Relaxed surfaces of GaSiO3 (P-31m)

Miller indices refer to the conventional cell with roughly a = 4.8 Å, c = 5.6 Å. A slab's termination, or an adsorbate's site, needn't be the most stable one. Unless it was free, the lattice is the bulk crystal's, which may come from another functional.

A (11-20) slab (10 Ga, 30 O and 10 Si atoms), relaxed in r2SCAN:
50
Lattice="5.6523 0 0 0 8.3867 0 0 0 26.7495" pbc="T T F"
O 0.136 0.382 7.48
O 1.657 6.672 7.669
O 2.917 0.496 7.825
Si 1.492 8.173 8.249
Ga 1.037 5.162 8.271
Si 4.421 0.245 8.434
Ga 5.509 3.198 8.792
O 4.496 7.249 9.239
O 4.689 1.609 9.34
O 4.197 4.277 9.455
O 1.177 8.339 9.887
O 1.153 2.894 10.233
O 1.162 5.485 10.165
Ga 5.592 6.968 10.753
Ga 0.131 1.381 10.951
Si 1.708 4.212 11.096
Si 3.961 4.232 11.061
O 4.628 2.875 11.74
O 4.602 5.616 11.716
O 4.615 0.038 11.787
O 1.109 7.085 12.522
O 1.152 1.383 12.583
O 1.101 4.26 12.602
Si 4.01 0.005 13.349
Si 1.672 0.005 13.374
Ga 0.015 2.824 13.361
Ga 0.015 5.721 13.361
O 4.531 1.383 14.14
O 4.581 4.26 14.121
O 4.574 7.085 14.201
O 1.067 0.038 14.936
O 1.054 2.875 14.983
O 1.081 5.616 15.007
Si 3.974 4.212 15.627
Si 1.722 4.232 15.662
Ga 5.552 1.381 15.772
Ga 0.09 6.968 15.97
O 4.529 2.894 16.49
O 4.52 5.485 16.558
O 4.506 8.339 16.836
O 1.485 4.277 17.268
O 0.994 1.609 17.383
O 1.186 7.249 17.484
Ga 0.174 3.198 17.931
Si 1.261 0.245 18.289
Ga 4.645 5.162 18.452
Si 4.191 8.173 18.474
O 2.766 0.496 18.898
O 4.025 6.672 19.054
O 5.546 0.382 19.243

A (21-30) slab (14 Ga, 42 O and 14 Si atoms), relaxed in r2SCAN:
70
Lattice="5.6523 0 0 0 12.8109 0 0 0 25.0345" pbc="T T F"
Ga 4.084 10.41 7.176
O 1.159 6.536 7.39
O 0.031 4.238 7.592
O 4.339 1.567 7.723
O 2.844 4.523 7.788
Si 1.376 5.127 8.176
Ga 5.637 7.555 8.291
O 4.962 11.929 8.322
O 2.346 12.709 8.391
Ga 0.205 2.299 8.46
Si 4.29 4.629 8.524
Si 3.866 0.335 8.651
O 4.454 8.871 8.652
O 4.537 6.152 9.045
O 1.448 10.121 9.081
Ga 0.957 11.846 9.213
O 4.51 3.486 9.644
O 1.173 5.024 9.815
O 1.133 7.689 9.773
O 4.186 0.719 10.209
Si 1.786 9.107 10.297
Si 4.04 9.071 10.308
O 1.039 2.136 10.632
O 4.534 10.553 10.656
Ga 0.144 6.372 10.769
O 1.027 12.337 11.062
Ga 5.609 3.573 11.17
O 4.67 7.872 11.271
Si 1.549 0.985 11.691
O 1.125 9.494 11.744
Si 3.828 0.984 11.772
O 4.693 5.176 11.804
Ga 5.565 11.002 12.107
O 4.494 2.411 12.301
O 1.201 6.648 12.352
O 1.158 3.994 12.734
O 4.451 12.568 12.683
Ga 0.087 8.214 12.927
O 0.959 1.23 13.23
Si 1.825 5.421 13.262
Si 4.104 5.42 13.343
O 4.528 9.723 13.291
O 0.983 11.344 13.763
Ga 0.044 2.832 13.864
O 4.625 6.88 13.973
Ga 5.508 0.033 14.266
O 4.613 4.27 14.402
O 1.119 8.663 14.379
Si 1.613 10.146 14.727
Si 3.867 10.109 14.737
O 1.466 5.686 14.826
O 4.479 1.381 15.22
O 4.519 11.527 15.261
O 1.143 2.919 15.39
Ga 4.696 7.371 15.821
O 1.115 0.253 15.989
O 4.204 9.095 15.953
Si 1.786 6.07 16.383
O 1.198 10.345 16.383
Si 1.362 1.777 16.511
Ga 5.447 4.106 16.575
O 3.306 6.507 16.644
O 0.69 7.287 16.712
Ga 0.016 11.662 16.743
Si 4.277 1.278 16.859
O 2.808 1.883 17.247
O 1.313 4.839 17.312
O 5.621 2.167 17.443
O 4.494 12.68 17.645
Ga 1.568 8.807 17.858
